Relaxed structures from a DFT study of the (-121) twin boundary in monoclinic ZrO2

They can include metastable forms and reference structures, such as a clean host or a free molecule. Learned potentials proposed many of the starting structures, and made any amorphous part.

One form of the boundary (108 O and 54 Zr atoms), relaxed in r2SCAN:
162
Lattice="6.7816 0 0 -0.2741 9.5485 0 -0.0982 -4.6858 30.0993" pbc="T T T"
O 1.378 2.305 0.113
Zr 4.858 9.446 0.331
O 5.337 1.875 0.835
O 2.946 6.445 0.942
O 3.145 0.586 1.145
Zr 3.379 2.743 1.082
O 0.103 5.604 1.051
Zr 6.645 3.437 1.183
O 0.053 9.288 1.21
O 4.695 4.318 1.388
Zr 4.902 6.309 1.817
O 1.878 3.889 2.089
O 4.63 8.513 2.266
Zr 1.61 6.119 2.48
O 1.82 8.08 3.044
O 6.451 3.089 3.185
Zr -0.158 8.978 3.211
O 3.639 2.22 3.257
O 6.377 6.783 3.298
Zr 3.423 0.099 3.369
O 3.608 6.023 3.439
O 1.459 0.955 3.633
Zr 1.651 2.972 4.05
O 5.411 0.537 4.239
O 1.361 5.174 4.353
Zr 5.121 2.745 4.809
O 5.349 4.779 5.345
O 0.03 8.349 5.272
O 3.177 3.532 5.387
Zr 3.356 5.564 5.364
Zr -0.111 6.283 5.439
O 3.292 -0.223 5.494
O 0.422 2.847 5.687
O 4.53 7.123 6.229
Zr 5.379 -0.298 6.311
O 1.821 6.558 6.346
O 5.062 1.706 6.547
Zr 1.893 -0.859 6.768
O 0.38 0.356 7.19
O -0.167 6.987 7.513
Zr 0.126 2.335 7.606
O 5.06 -0.586 8.38
O 3.396 5.398 8.408
O 2.01 1.748 8.51
O 5.281 3.384 8.486
O 1.094 4.103 8.474
Zr 4.762 6.937 8.534
O 2.366 8.013 8.451
Zr 1.424 6.189 8.646
Zr 3.29 3.315 9.218
O 6.262 5.882 9.661
O 6.528 1.677 9.971
O 3.744 1.526 10.162
Zr 6.484 3.813 10.171
Zr 5.12 0.123 10.515
Zr 1.7 0.946 10.539
O 1.746 6.454 10.638
O 4.565 7.512 10.606
O 0.36 -0.728 10.675
O 1.734 3.15 10.834
O 4.535 3.956 10.904
Zr -0.204 6.931 11.502
O 3.08 -0.376 11.62
O -0.021 4.712 12.05
Zr 3.065 7.073 12.112
O 5.343 0.453 12.585
O 1.342 1.346 12.71
O 2.843 5.14 12.833
Zr 4.788 4.23 12.948
O 5.037 6.424 12.915
Zr 1.561 3.539 12.986
O 1.099 7.351 12.983
O 3.501 2.648 13.186
Zr 3.343 0.629 13.518
O 6.361 3.044 13.892
O 3.576 -1.544 14.059
Zr 6.592 0.856 14.201
O 6.399 -1.107 14.854
Zr 1.594 -2.009 15.016
O 1.804 0.178 14.993
O 1.744 3.848 15.037
O 4.665 1.015 15.062
O 4.605 4.685 15.106
Zr 4.815 6.872 15.083
O 0.011 5.97 15.245
Zr -0.182 4.007 15.898
O 2.833 6.406 16.041
O 0.048 1.818 16.207
Zr 3.066 4.233 16.582
O 2.908 2.215 16.914
O 5.31 -2.489 17.117
Zr 4.848 1.324 17.113
O 1.372 -1.562 17.185
Zr 1.621 0.633 17.152
O 3.566 -0.277 17.267
O 5.067 3.517 17.389
O 1.066 4.409 17.514
Zr 3.344 -2.21 17.988
O 6.43 0.151 18.049
O 3.329 5.239 18.479
Zr 6.613 -2.069 18.597
O 1.874 0.906 19.195
O 4.676 1.713 19.265
O 6.049 5.591 19.424
O 1.844 -2.649 19.493
O 4.663 -1.591 19.461
Zr 4.71 3.916 19.561
Zr 1.289 4.74 19.584
Zr -0.075 1.05 19.929
O 2.665 3.336 19.937
O -0.119 3.185 20.128
O 0.148 -1.02 20.439
Zr 3.119 1.548 20.881
Zr 4.985 -1.326 21.453
O 4.043 -3.15 21.648
Zr 1.648 -2.074 21.566
O 5.316 0.76 21.625
O 1.128 1.478 21.613
O 4.4 3.114 21.589
O 3.013 -0.536 21.692
O 1.349 5.449 21.72
Zr 6.283 2.528 22.493
O 6.576 -2.125 22.586
O 6.029 4.507 22.909
Zr 4.516 5.722 23.332
O 1.347 3.156 23.552
O 4.589 -1.695 23.754
Zr 1.03 5.161 23.788
O 1.879 -2.26 23.87
O 5.988 2.016 24.413
O 3.117 5.086 24.605
Zr 6.52 -1.42 24.66
Zr 3.053 -0.702 24.736
O 3.232 1.331 24.712
O 6.379 -3.486 24.827
O 1.06 0.083 24.754
Zr 1.288 2.118 25.29
O 5.048 -0.312 25.746
O 0.999 4.325 25.86
Zr 4.758 1.89 26.05
O 4.95 3.907 26.467
O 2.801 -1.16 26.661
Zr 2.987 4.764 26.73
O 0.032 -1.92 26.801
O 2.77 2.643 26.842
Zr 6.567 -4.116 26.888
O -0.042 1.773 26.914
O 4.589 -3.217 27.055
Zr 4.799 -1.256 27.619
O 1.779 -3.65 27.833
O 4.531 0.974 28.011
Zr 1.507 -1.446 28.282
O 1.714 0.544 28.711
O 6.356 -4.426 28.89
Zr -0.236 1.425 28.917
O 6.306 -0.741 29.048
Zr 3.03 2.119 29.017
O 3.265 4.277 28.954
O 3.463 -1.582 29.157
O 1.072 2.988 29.264
Zr 1.551 -4.583 29.768
O 5.031 2.558 29.986

One form of the boundary (116 O and 58 Zr atoms), relaxed in r2SCAN:
174
Lattice="6.7816 0 0 -0.2741 9.5485 0 3.1577 -1.3466 32.2864" pbc="T T T"
O 1.379 2.305 0.112
Zr 4.859 9.445 0.331
O 5.337 1.875 0.833
O 2.946 6.444 0.944
O 3.145 0.586 1.145
Zr 3.38 2.744 1.08
O 0.103 5.603 1.052
Zr 6.645 3.438 1.181
O 0.053 9.29 1.21
O 4.695 4.318 1.388
Zr 4.903 6.308 1.819
O 1.879 3.89 2.088
O 4.631 8.512 2.265
Zr 1.61 6.118 2.482
O 1.821 8.08 3.044
O 6.452 3.088 3.183
Zr 6.624 8.977 3.212
O 3.639 2.221 3.256
O 6.378 6.782 3.299
Zr 3.423 0.098 3.368
O 3.608 6.023 3.44
O 1.46 0.955 3.633
Zr 1.654 2.973 4.047
O 5.41 0.537 4.238
O 1.362 5.174 4.356
Zr 5.12 2.744 4.806
O 5.349 4.778 5.344
O 6.81 8.347 5.273
O 3.177 3.531 5.389
Zr 3.357 5.565 5.366
Zr 6.672 6.282 5.444
O 3.292 -0.223 5.493
O 7.203 2.844 5.681
O 4.532 7.121 6.231
O 1.825 6.564 6.348
Zr 5.101 9.246 6.312
O 5.061 1.705 6.544
Zr 1.618 8.692 6.766
O 7.156 0.352 7.189
O 6.616 6.98 7.516
Zr 6.91 2.331 7.596
O 3.397 5.403 8.411
O 4.787 8.958 8.381
O 2.012 1.742 8.492
O 5.284 3.387 8.469
O 1.095 4.104 8.468
Zr 4.77 6.937 8.543
O 2.35 8.029 8.461
Zr 1.429 6.197 8.658
Zr 3.292 3.308 9.194
O 6.269 5.889 9.669
O 6.53 1.674 9.969
O 3.746 1.519 10.146
Zr 6.479 3.814 10.151
Zr 5.122 0.122 10.53
Zr 1.706 0.934 10.525
O 1.749 6.471 10.648
O 4.568 7.516 10.611
O 6.87 8.822 10.688
O 1.737 3.133 10.81
O 4.532 3.955 10.876
Zr 6.586 6.936 11.523
O 3.084 -0.373 11.63
O 6.758 4.706 12.037
Zr 3.073 7.08 12.133
O 5.342 0.446 12.605
O 1.346 1.331 12.716
O 2.843 5.126 12.788
Zr 1.566 3.517 12.93
Zr 4.779 4.245 12.916
O 5.038 6.439 12.92
O 1.106 7.343 13.016
O 3.518 2.637 13.163
Zr 3.341 0.628 13.535
O 6.347 3.031 13.87
O 3.309 8.008 14.083
Zr 6.602 0.848 14.216
O 6.134 8.454 14.872
O 1.818 0.182 15.034
O 1.758 3.794 14.957
O 4.599 4.728 15.05
O 4.65 1.001 15.105
Zr 4.822 6.9 15.15
Zr 1.328 7.557 15.06
O 6.784 5.986 15.276
Zr 6.595 3.993 15.81
O 2.838 6.43 16.076
O 6.827 1.772 16.21
Zr 3.071 4.209 16.476
O 2.881 2.216 17.01
Zr 4.843 1.302 17.137
Zr 8.337 0.645 17.226
O 5.066 3.474 17.236
O 5.015 7.201 17.182
O 7.907 4.408 17.329
O 7.847 8.02 17.252
O 3.531 -0.252 17.415
Zr 3.063 7.354 18.07
O 6.356 0.194 18.204
O 3.318 5.17 18.416
Zr 6.324 7.574 18.752
O 6.147 5.565 19.124
O 8.559 0.859 19.27
O 4.627 1.763 19.367
Zr 4.886 3.957 19.37
Zr 8.099 4.685 19.356
O 6.822 3.076 19.498
O 8.319 6.871 19.57
O 4.323 7.756 19.682
Zr 6.592 1.122 20.154
O 2.907 3.496 20.25
O 6.581 8.574 20.656
Zr 3.079 1.266 20.764
O 5.133 4.247 21.41
O 7.928 5.069 21.476
O 2.795 -0.62 21.598
O 7.916 1.731 21.638
O 5.097 0.686 21.675
Zr 7.959 7.268 21.761
Zr 4.543 8.08 21.757
Zr 3.186 4.388 22.135
O 5.919 6.683 22.14
O 3.135 6.527 22.318
O 3.396 2.313 22.617
Zr 6.374 4.894 23.092
Zr 8.236 2.004 23.629
Zr 4.895 1.265 23.743
O 7.315 0.173 23.826
O 8.57 4.098 23.819
O 4.381 4.815 23.817
O 7.653 6.46 23.794
O 4.878 -0.756 23.905
O 6.268 2.799 23.875
Zr 2.755 5.871 24.69
O 3.049 1.222 24.77
O 2.509 7.849 25.098
Zr 8.048 -0.49 25.52
O 4.604 6.497 25.742
O 7.84 1.638 25.939
Zr 4.564 -1.045 25.974
O 5.133 1.081 26.056
O 2.462 5.358 26.605
Zr 2.994 1.92 26.842
O 6.373 8.425 26.793
Zr 6.308 2.637 26.921
O 4.316 3.424 26.943
O 6.488 4.671 26.897
O 2.855 -0.145 27.014
Zr 4.545 5.458 27.48
O 8.303 3.028 27.93
O 4.255 7.665 28.049
Zr 8.012 5.229 28.24
O 8.205 7.247 28.653
O 6.057 2.179 28.846
Zr 6.242 8.103 28.918
O 3.287 1.42 28.988
O 6.026 5.981 29.03
Zr 3.041 -0.776 29.075
O 3.213 5.113 29.103
O 7.845 0.122 29.242
Zr 8.055 2.083 29.804
O 5.035 -0.31 30.021
O 7.786 4.312 30.198
Zr 4.763 1.893 30.468
O 4.97 3.884 30.899
O 9.612 -1.088 31.076
Zr 3.02 4.764 31.105
O 6.52 7.616 31.142
O 9.562 2.598 31.235
Zr 6.286 5.458 31.206
O 6.719 1.757 31.343
O 4.328 6.327 31.453
Zr 4.807 -1.243 31.956
O 8.287 5.897 32.174

One form of the boundary (116 O and 58 Zr atoms), relaxed in r2SCAN:
174
Lattice="6.7816 0 0 -0.2741 9.5485 0 3.1564 -1.8917 32.26" pbc="T T T"
O 4.636 7.087 0.118
Zr 1.605 4.67 0.331
O 1.808 6.649 0.827
O 6.469 1.679 0.946
O 3.631 0.827 1.058
O 6.399 5.359 1.145
Zr 6.636 7.519 1.077
O 3.579 4.522 1.219
Zr 3.117 8.214 1.179
O 1.165 9.094 1.376
Zr 1.647 1.537 1.823
O 5.137 8.674 2.099
O 1.373 3.728 2.252
Zr 5.146 1.342 2.483
O 5.356 3.301 3.05
Zr 3.379 4.196 3.219
O 0.116 6.992 3.248
O 2.932 7.864 3.174
O 3.132 2.032 3.291
O 0.343 1.226 3.423
Zr 6.672 4.864 3.362
O 4.717 5.732 3.616
Zr 4.919 7.744 4.039
O 1.869 5.267 4.227
O 4.908 0.43 4.411
Zr 1.576 7.525 4.787
O 2.099 -0.014 5.282
O 3.616 3.61 5.349
Zr 6.887 0.815 5.373
Zr 3.43 1.52 5.434
O 6.421 8.312 5.381
O 6.509 4.591 5.504
O 3.672 7.545 5.654
O 1.37 2.335 6.006
Zr 1.759 4.404 6.264
O 5.442 1.965 6.461
O 1.497 6.461 6.511
Zr 5.123 4.111 6.887
O 3.39 4.998 7.339
O 3.28 1.686 7.479
Zr 3.333 7.011 7.534
O 5.304 6.239 8.208
O 6.914 0.544 8.306
O 1.301 3.84 8.299
O 1.786 8.054 8.48
O 4.442 8.684 8.508
Zr 4.973 1.314 8.635
Zr 1.597 1.885 8.578
O 5.298 3.453 8.762
Zr 6.541 7.831 9.182
O 3.089 0.885 9.722
O 3.039 6.174 9.909
O 6.998 5.998 9.956
Zr 4.967 5.24 10.226
Zr 3.031 8.329 10.156
O 5.331 1.471 10.622
O 1.325 2.479 10.613
Zr 1.58 4.646 10.56
O 5.043 7.565 10.748
O 3.542 3.78 10.766
O 1.042 8.435 10.861
Zr 3.346 1.882 11.559
O 6.336 4.158 11.568
O 3.551 -0.357 12.03
Zr 6.624 2.017 12.133
O 1.777 5.004 12.578
O 6.391 0.057 12.734
O 4.594 5.824 12.768
O 1.804 1.371 12.914
Zr 4.841 7.964 12.907
Zr 1.265 8.732 12.9
O 4.674 2.275 13.014
O 6.785 7.132 13.155
Zr 6.554 5.129 13.505
O 2.815 7.534 13.864
O 6.853 2.967 14.062
Zr 3.07 5.354 14.203
O 2.885 3.399 14.808
O 5.012 8.312 14.931
O 8.127 -0.316 15.038
O 5.074 4.667 15.044
Zr 4.866 2.512 15.058
O 7.883 5.488 15.092
Zr 1.58 1.854 15.155
O 3.534 0.944 15.282
Zr 3.068 8.499 15.795
O 6.371 1.39 16.071
O 3.292 6.267 16.189
Zr 6.596 -0.842 16.465
O 6.13 6.713 16.978
Zr 8.084 5.803 17.105
O 1.781 2.169 17.168
O 4.59 2.99 17.216
Zr 4.798 5.144 17.202
O 1.537 7.973 17.222
O 4.652 -0.655 17.329
O 6.779 4.258 17.452
Zr 6.593 2.303 18.057
O 2.811 4.69 18.198
O 6.849 0.123 18.396
Zr 3.11 2.528 18.755
O 2.879 0.525 19.105
O 4.99 5.381 19.246
O 7.86 6.285 19.346
Zr 8.399 -1.075 19.36
Zr 4.823 -0.307 19.353
O 5.07 1.832 19.492
O 3.272 7.599 19.526
O 7.887 2.653 19.682
Zr 3.04 5.64 20.127
O 6.113 8.014 20.23
O 3.328 3.499 20.692
Zr 6.318 5.775 20.701
O 8.622 -0.778 21.399
O 4.621 0.092 21.512
O 6.122 3.877 21.494
O 8.339 5.178 21.647
O 4.332 6.186 21.638
Zr 8.084 3.01 21.7
Zr 4.696 2.416 22.034
Zr 6.633 -0.672 22.104
O 2.666 1.659 22.304
O 6.625 1.483 22.351
O 6.575 6.772 22.538
Zr 3.123 -0.174 23.078
O 4.366 4.204 23.498
Zr 4.691 6.342 23.625
Zr 8.066 5.772 23.682
O 5.222 -1.027 23.752
O 7.878 -0.397 23.78
O 8.363 3.817 23.961
O 2.75 7.112 23.954
O 4.36 1.418 24.052
Zr 6.33 0.646 24.726
O 6.384 5.971 24.781
O 6.274 2.658 24.921
Zr 4.541 3.546 25.373
O 8.167 1.196 25.749
O 4.222 5.692 25.799
Zr 7.905 3.253 25.996
O 8.294 5.322 26.254
O 5.992 0.112 26.606
O 3.155 3.066 26.756
Zr 6.234 6.137 26.826
O 3.243 -0.655 26.879
O 6.048 4.047 26.911
Zr 2.777 6.842 26.887
O 7.565 7.671 26.978
Zr 8.088 0.132 27.473
O 4.756 7.227 27.849
O 7.795 2.39 28.033
Zr 4.745 -0.087 28.221
O 4.946 1.925 28.644
O 9.321 6.431 28.837
Zr 2.992 2.793 28.898
O 9.548 0.665 29.012
Zr 6.284 3.46 29.041
O 6.532 5.625 28.969
O 6.732 -0.207 29.086
O 4.308 4.356 29.21
Zr 4.518 6.315 29.777
O 8.291 3.929 30.008
O 4.526 -1.018 30.161
Zr 8.017 6.12 30.437
O 8.499 -1.437 30.884
O 6.085 3.135 31.041
Zr 6.547 -0.557 31.081
O 3.265 2.298 31.115
Zr 3.028 0.138 31.183
O 6.033 6.83 31.202
O 3.195 5.978 31.314
O 7.856 1.007 31.433
Zr 8.058 2.987 31.929
O 5.028 0.57 32.142

One form of the boundary (116 O and 58 Zr atoms), relaxed in r2SCAN:
174
Lattice="6.7816 0 0 -0.2741 9.5485 0 3.1573 -1.3461 32.2863" pbc="T T T"
O 4.632 7.08 0.112
Zr 1.605 4.671 0.331
O 1.809 6.649 0.833
O 6.474 1.671 0.944
O 3.631 0.829 1.052
O 6.399 5.36 1.145
Zr 6.633 7.518 1.08
O 3.581 4.515 1.21
Zr 3.117 8.212 1.181
O 1.167 9.093 1.387
Zr 1.649 1.534 1.819
O 5.132 8.664 2.088
O 1.377 3.738 2.266
Zr 5.138 1.344 2.482
O 5.348 3.306 3.044
Zr 3.37 4.203 3.212
O 2.924 7.863 3.183
O 3.124 2.008 3.299
O 6.893 6.995 3.256
O 0.354 1.249 3.44
Zr 6.676 4.873 3.368
O 4.713 5.729 3.633
Zr 4.907 7.747 4.047
O 1.883 5.311 4.238
O 4.889 0.4 4.356
Zr 1.592 7.519 4.806
O 2.095 0.004 5.344
O 3.556 3.573 5.273
Zr 6.884 0.791 5.366
Zr 3.418 1.508 5.444
O 6.43 8.306 5.389
O 6.546 4.552 5.493
O 3.675 7.619 5.681
O 1.278 2.347 6.231
O 5.353 1.79 6.348
Zr 1.847 4.473 6.312
O 1.533 6.479 6.544
Zr 5.145 3.918 6.766
O 3.628 5.127 7.189
O 3.362 2.206 7.516
Zr 3.382 7.106 7.596
O 6.925 0.629 8.411
O 1.533 4.184 8.381
Zr 1.516 2.163 8.543
O 5.878 3.255 8.461
O 5.266 6.516 8.492
O 1.756 8.162 8.469
O 4.349 8.879 8.468
Zr 4.957 1.423 8.658
Zr 6.545 8.082 9.194
O 3.015 1.115 9.669
O 3.002 6.449 9.968
O 7 6.293 10.146
Zr 2.951 8.588 10.151
Zr 1.594 4.896 10.53
Zr 4.96 5.708 10.525
O 5.277 1.697 10.648
O 1.314 2.742 10.611
O 3.616 4.048 10.689
O 4.991 7.908 10.81
O 1.004 8.729 10.876
Zr 3.332 2.162 11.522
O 6.337 4.402 11.63
O 3.504 -0.068 12.037
Zr 6.601 2.306 12.132
O 1.814 5.221 12.605
O 4.599 6.105 12.716
O 6.371 0.352 12.788
Zr 1.526 -0.529 12.916
O 1.785 1.665 12.92
Zr 4.819 8.291 12.93
O 4.634 2.569 13.016
O 6.772 7.411 13.163
Zr 6.595 5.402 13.535
O 2.819 7.806 13.87
O 6.836 3.234 14.083
Zr 3.074 5.622 14.216
O 2.88 3.68 14.871
O 8.127 -0.046 15.05
O 5.071 4.956 15.034
O 5.011 8.568 14.957
Zr 1.568 2.126 15.15
Zr 4.856 2.783 15.06
O 7.903 5.776 15.105
O 3.53 1.212 15.277
Zr 3.066 8.767 15.81
O 6.366 1.656 16.076
O 3.299 6.547 16.21
Zr 6.598 -0.565 16.476
O 6.135 6.99 17.01
Zr 8.097 6.076 17.137
O 1.762 2.427 17.182
Zr 4.809 5.42 17.226
O 1.538 8.249 17.236
O 4.653 -0.366 17.329
O 4.593 3.246 17.252
O 6.784 4.522 17.415
Zr 6.591 2.58 18.07
O 2.828 4.968 18.204
O 6.846 0.396 18.416
Zr 3.07 2.8 18.752
O 2.893 0.791 19.123
O 5.031 5.634 19.27
Zr 4.845 -0.089 19.356
O 7.88 6.537 19.367
Zr 8.139 8.732 19.37
O 3.294 7.85 19.498
O 5.065 2.097 19.57
O 7.851 2.982 19.681
Zr 3.064 5.897 20.154
O 6.161 8.271 20.25
O 3.327 3.8 20.656
Zr 6.333 6.041 20.764
O 8.661 -0.527 21.41
O 4.674 0.295 21.476
O 6.048 4.154 21.598
O 4.388 6.506 21.638
O 8.351 5.46 21.675
Zr 4.705 2.494 21.761
Zr 8.071 3.306 21.757
Zr 6.714 -0.386 22.135
O 2.665 1.909 22.14
O 6.662 1.753 22.318
O 6.65 7.087 22.617
Zr 3.12 0.12 23.092
Zr 4.708 6.779 23.628
Zr 8.149 6.04 23.743
O 5.316 -0.677 23.819
O 7.909 0.041 23.817
O 4.399 1.686 23.794
O 3.787 4.947 23.826
O 8.132 4.018 23.905
O 2.74 7.573 23.875
Zr 6.283 1.097 24.69
O 6.302 5.996 24.77
O 6.037 3.076 25.097
Zr 4.519 4.285 25.52
O 8.131 1.723 25.742
O 4.312 6.412 25.939
Zr 7.818 3.73 25.974
O 8.386 5.855 26.056
O 5.99 0.584 26.605
O 3.119 3.651 26.793
Zr 6.247 6.694 26.842
O 3.234 -0.103 26.897
Zr 2.78 7.411 26.921
O 7.569 8.198 26.942
O 6.109 4.629 27.014
Zr 8.073 0.684 27.48
O 4.775 7.802 27.93
O 7.782 2.891 28.049
Zr 4.757 0.455 28.24
O 4.951 2.473 28.654
O 9.31 6.954 28.846
Zr 2.988 3.329 28.918
O 2.772 1.207 29.03
O 6.541 6.194 28.988
O 6.74 0.339 29.103
Zr 6.295 3.999 29.075
O 4.316 4.897 29.242
Zr 4.527 6.858 29.804
O 8.288 4.465 30.021
O 4.532 -0.462 30.198
Zr 8.016 6.668 30.467
O 8.498 -0.89 30.899
Zr 6.547 -0.01 31.105
O 3.266 2.842 31.141
O 6.084 3.687 31.076
Zr 3.031 0.684 31.206
O 6.034 7.373 31.235
O 3.191 6.532 31.343
O 7.855 1.553 31.453
Zr 8.06 3.531 31.955
O 5.032 1.123 32.174
